Relaxed structures from a DFT study of interstitial Ir in HfO2 (P21/c)

They can include metastable forms and reference structures, such as a clean host or a free molecule. Learned potentials proposed many of the starting structures, and made any amorphous part.

A periodic cell (Hf48IrO96, net moment 1 μB), relaxed in HSE06:
145
Lattice="-4.2489 10.3633 -5.2169 4.2489 10.3633 5.2169 11.0918 -5.1816 -5.2374" pbc="T T T"
Hf 7.608 5.367 -8.893
O 6.122 6.533 -7.934
O 6.599 3.855 -7.71
O 6.66 9.032 -7.734
O 8.492 0.895 -7.052
O 8.475 6.041 -7.052
O 3.349 6.036 -7.037
O 8.458 11.24 -7.025
Hf 5.086 10.144 -6.756
Hf 5.054 4.969 -6.733
Hf 7.307 2.384 -6.314
Hf 2.197 7.565 -6.326
Hf 7.311 7.557 -6.32
O -1.094 8.437 -6.195
O 9.024 -1.715 -6.046
O 3.903 3.457 -6.03
O 9.007 3.498 -5.996
O 3.932 8.622 -6.049
O 9.034 8.635 -6.047
O 10.848 -3.931 -5.353
O 5.746 1.258 -5.356
O 10.845 1.268 -5.353
O 0.573 11.672 -5.37
O 0.65 6.413 -5.334
O 5.743 6.432 -5.336
O 10.841 6.427 -5.313
O 5.726 11.612 -5.341
O 10.844 11.618 -5.337
O 6.21 3.921 -5.104
O 1.2 9.085 -5.147
O 6.225 9.102 -5.124
Ir -0.945 10.623 -4.454
O 8.052 1.721 -4.437
O 2.953 6.882 -4.433
O 8.044 6.902 -4.427
O 2.913 12.072 -4.428
O 8.028 12.089 -4.426
O -2.301 12.259 -4.296
Hf 9.764 -2.365 -4.156
Hf -0.422 7.918 -4.196
Hf 9.742 13.157 -4.154
Hf 4.653 2.793 -4.143
Hf 9.764 2.818 -4.143
Hf 4.655 7.98 -4.147
Hf 9.766 7.981 -4.145
Hf 4.642 13.156 -4.142
Hf -0.434 13.28 -4.064
Hf 6.883 0.212 -3.726
Hf 11.97 0.232 -3.709
Hf 1.784 5.386 -3.7
Hf 6.869 5.393 -3.702
Hf 11.982 5.399 -3.703
Hf 6.868 10.57 -3.709
Hf 11.99 10.585 -3.715
Hf 6.87 15.759 -3.712
Hf 1.758 10.572 -3.639
O 8.604 -0.86 -3.437
O 3.484 4.292 -3.404
O 8.584 4.312 -3.412
O 3.472 9.472 -3.407
O 8.6 9.505 -3.443
O 3.483 14.671 -3.434
O 8.587 14.684 -3.436
O -1.858 9.253 -3.308
O 5.323 1.32 -2.753
O 10.409 1.341 -2.735
O 0.212 6.505 -2.734
O 5.304 6.511 -2.728
O 10.412 6.518 -2.722
O 5.301 11.688 -2.731
O 10.427 11.704 -2.74
O 5.298 16.871 -2.737
O 5.81 -1.357 -2.561
O 0.312 11.853 -2.59
O 0.682 3.845 -2.491
O 5.788 3.837 -2.494
O 10.895 3.853 -2.511
O 0.651 9.016 -2.474
O 5.797 9.02 -2.517
O 10.905 9.03 -2.52
O 5.787 14.201 -2.514
O 0.676 14.292 -2.476
O 2.52 0.933 -1.894
O 7.614 0.861 -1.823
O 2.509 6.047 -1.808
O 7.605 6.041 -1.808
O 12.723 6.045 -1.814
O 2.531 11.221 -1.771
O 7.615 11.228 -1.825
O 2.483 16.355 -1.811
Hf 4.209 -0.256 -1.639
Hf -0.893 4.975 -1.526
Hf 4.226 4.964 -1.52
Hf 9.327 4.967 -1.533
Hf -0.889 10.149 -1.506
Hf 4.226 10.138 -1.527
Hf 9.336 10.148 -1.549
Hf 4.23 15.326 -1.542
Hf -0.904 15.359 -1.499
Hf 1.328 2.396 -1.095
Hf 6.449 2.368 -1.098
Hf 11.536 2.381 -1.099
Hf 1.331 7.552 -1.084
Hf 6.439 7.557 -1.098
Hf 11.555 7.56 -1.105
Hf 6.438 12.733 -1.101
Hf 1.34 17.909 -1.113
Hf 1.348 12.775 -1.037
O 8.156 3.443 -0.822
O 3.044 3.476 -0.77
O 13.254 3.458 -0.827
O 3.046 8.632 -0.808
O 8.172 8.625 -0.845
O 3.082 13.816 -0.806
O 4.87 6.443 -0.114
O 9.987 6.438 -0.126
O 4.875 11.617 -0.114
O 0.233 3.944 0.106
O 5.368 3.942 0.119
O 10.451 3.923 0.099
O 0.241 9.11 0.118
O 5.353 9.103 0.094
O 10.474 9.112 0.075
O 0.244 14.289 0.124
O 5.372 14.28 0.112
O 0.211 19.449 0.105
O 2.058 6.918 0.812
O 7.185 6.914 0.793
O 12.29 6.914 0.79
O 2.071 12.095 0.831
O 7.191 12.077 0.766
O 2.092 17.225 0.754
Hf 3.786 7.993 1.081
Hf 8.912 7.977 1.051
Hf 3.798 13.174 1.092
Hf 6.019 5.412 1.523
Hf 5.989 10.593 1.494
O 7.719 9.5 1.728
O 2.623 4.39 1.817
O 2.615 9.499 1.802
O 2.621 14.679 1.807
O 4.442 6.551 2.502
O 4.427 11.704 2.497
O 4.936 9.051 2.715
Hf 3.353 10.141 3.691
